Relaxed structures: LaAu4

In LaAu4, every Au atom was replaced by Cu, Zn or Ag. Each began in the structure of LaAu4, and the atoms and the lattice relaxed within its symmetry.

LaAu4 (I4/mmm), relaxed in HSE12 (our DFT code):
{"group": "I4/mmm", "cell": {"a": 6.671, "c": 4.902}, "sites": [["Au", "8j", 0, 0.2989, 0.5], ["La", "2a", 0, 0, 0]]}

LaCu4 (I4/mmm), unstable to distortion according to a learned potential, relaxed in r2SCAN (our DFT code):
{"group": "I4/mmm", "cell": {"a": 5.984, "c": 4.673}, "sites": [["Cu", "8j", 0, 0.3054, 0.5], ["La", "2a", 0, 0, 0]]}

LaCu4 (I4/mmm), unstable to distortion according to a learned potential, relaxed in PBEsol (our DFT code):
{"group": "I4/mmm", "cell": {"a": 5.942, "c": 4.598}, "sites": [["Cu", "8j", 0, 0.305, 0.5], ["La", "2a", 0, 0, 0]]}

LaCu4 (I4/mmm), unstable to distortion according to a learned potential, relaxed in HSE06 (our DFT code):
{"group": "I4/mmm", "cell": {"a": 6.05, "c": 4.75}, "sites": [["Cu", "8j", 0, 0.3044, 0.5], ["La", "2a", 0, 0, 0]]}

LaCu4 (I4/mmm), unstable to distortion according to a learned potential, relaxed in HSE12 (our DFT code):
{"group": "I4/mmm", "cell": {"a": 6.052, "c": 4.767}, "sites": [["Cu", "8j", 0, 0.3043, 0.5], ["La", "2a", 0, 0, 0]]}

LaZn4 (I4/mmm), relaxed in r2SCAN (our DFT code):
{"group": "I4/mmm", "cell": {"a": 6.251, "c": 4.845}, "sites": [["La", "2a", 0, 0, 0], ["Zn", "8j", 0, 0.3038, 0.5]]}

LaZn4 (I4/mmm), relaxed in HSE06 (our DFT code):
{"group": "I4/mmm", "cell": {"a": 6.345, "c": 4.849}, "sites": [["La", "2a", 0, 0, 0], ["Zn", "8j", 0, 0.3039, 0.5]]}

LaZn4 (I4/mmm), relaxed in HSE12 (our DFT code):
{"group": "I4/mmm", "cell": {"a": 6.349, "c": 4.842}, "sites": [["La", "2a", 0, 0, 0], ["Zn", "8j", 0, 0.3041, 0.5]]}

LaAg4 (I4/mmm), relaxed in r2SCAN (our DFT code):
{"group": "I4/mmm", "cell": {"a": 6.641, "c": 4.959}, "sites": [["Ag", "8j", 0, 0.3005, 0.5], ["La", "2a", 0, 0, 0]]}

LaAg4 (I4/mmm), relaxed in PBEsol (our DFT code):
{"group": "I4/mmm", "cell": {"a": 6.57, "c": 4.87}, "sites": [["Ag", "8j", 0, 0.3005, 0.5], ["La", "2a", 0, 0, 0]]}

LaAg4 (I4/mmm), relaxed in MS-B86bl (VASP):
{"group": "I4/mmm", "cell": {"a": 6.638, "c": 4.944}, "sites": [["Ag", "8j", 0, 0.3005, 0.5], ["La", "2a", 0, 0, 0]]}

LaAg4 (I4/mmm), relaxed in HSE06 (our DFT code):
{"group": "I4/mmm", "cell": {"a": 6.69, "c": 4.993}, "sites": [["Ag", "8j", 0, 0.3003, 0.5], ["La", "2a", 0, 0, 0]]}

LaAg4 (I4/mmm), relaxed in HSE12 (our DFT code):
{"group": "I4/mmm", "cell": {"a": 6.69, "c": 5.002}, "sites": [["Ag", "8j", 0, 0.3003, 0.5], ["La", "2a", 0, 0, 0]]}

LaZn4 (I4/mmm), held on the lattice of LaAu4, relaxed in r2SCAN (our DFT code):
{"group": "I4/mmm", "cell": {"a": 6.65, "c": 4.916}, "sites": [["La", "2a", 0, 0, 0], ["Zn", "8j", 0, 0.3078, 0.5]]}

LaZn4 (I4/mmm), held on the lattice of LaAu4, relaxed in PBEsol (our DFT code):
{"group": "I4/mmm", "cell": {"a": 6.585, "c": 4.831}, "sites": [["La", "2a", 0, 0, 0], ["Zn", "8j", 0, 0.307, 0.5]]}

LaZn4 (I4/mmm), held on the lattice of LaAu4, relaxed in HSE06 (our DFT code):
{"group": "I4/mmm", "cell": {"a": 6.67, "c": 4.9}, "sites": [["La", "2a", 0, 0, 0], ["Zn", "8j", 0, 0.3066, 0.5]]}

LaZn4 (I4/mmm), held on the lattice of LaAu4, relaxed in HSE12 (our DFT code):
{"group": "I4/mmm", "cell": {"a": 6.671, "c": 4.903}, "sites": [["La", "2a", 0, 0, 0], ["Zn", "8j", 0, 0.3067, 0.5]]}
